Relaxed structures: Fm-3m Au(111) on Fm-3m Ni(111)

3 cells of Au(111) on 4 of Ni(111), with [11-2] along [10-1]; the film is strained by −2.6% and −2.6% in the plane and +3.5% along its normal. The learned potential PET-MAD placed the film on the substrate, for up to three pairs of terminations. DFT then relaxed up to 6 Å on each side of the interface, with the rest of the substrate held and the rest of the film rigid, and the same atoms of each slab alone.

The interface (Au15Ni24), relaxed in r2SCAN+rVV10:
39
Lattice="4.9059 0 0 -2.4529 4.2486 0 0 0 35.84" pbc="T T F"
Ni 1.226 0.708 6.789
Ni 3.679 0.708 6.789
Ni 0 2.832 6.789
Ni 2.453 2.832 6.789
Ni 0 1.416 8.792
Ni 2.453 1.416 8.792
Ni -1.227 3.541 8.792
Ni 1.226 3.541 8.792
Ni 0 0 10.795
Ni 2.453 0 10.795
Ni -1.227 2.124 10.795
Ni 1.226 2.124 10.795
Ni 1.225 0.71 12.803
Ni 3.675 0.71 12.803
Ni -0.003 2.834 12.798
Ni 2.45 2.833 12.803
Ni -0.005 1.426 14.799
Ni 2.448 1.419 14.819
Ni -1.225 3.54 14.796
Ni 1.216 3.54 14.798
Ni 4.905 0.001 16.722
Ni 2.451 0.001 16.802
Ni 1.225 2.124 16.804
Ni 3.674 2.124 16.802
Au 2.447 1.404 19.074
Au -0.005 2.819 19.065
Au 2.447 4.235 19.229
Au 4.086 1.413 21.599
Au 1.633 2.808 21.598
Au -0.801 4.234 21.597
Au 0.826 1.402 24.051
Au -1.627 2.818 24.051
Au 0.826 4.234 24.051
Au 2.463 1.396 26.514
Au 0.01 2.812 26.514
Au 2.463 4.229 26.514
Au -0.806 1.397 29.04
Au 1.647 2.813 29.04
Au -0.806 4.229 29.04

The strained slab of Fm-3m Au(111) alone (Au15), relaxed in r2SCAN+rVV10:
15
Lattice="4.9059 0 0 -2.4529 4.2486 0 0 0 23.04" pbc="T T F"
Au 2.441 1.369 6.58
Au -0.012 2.785 6.58
Au 2.441 4.201 6.58
Au 4.08 1.375 9.087
Au 1.628 2.791 9.087
Au -0.825 4.207 9.087
Au 0.818 1.386 11.521
Au 3.271 2.802 11.521
Au 0.818 4.218 11.521
Au 2.455 1.38 13.984
Au 0.002 2.796 13.984
Au 2.455 4.213 13.984
Au 4.092 1.381 16.51
Au 1.639 2.797 16.51
Au -0.814 4.213 16.51
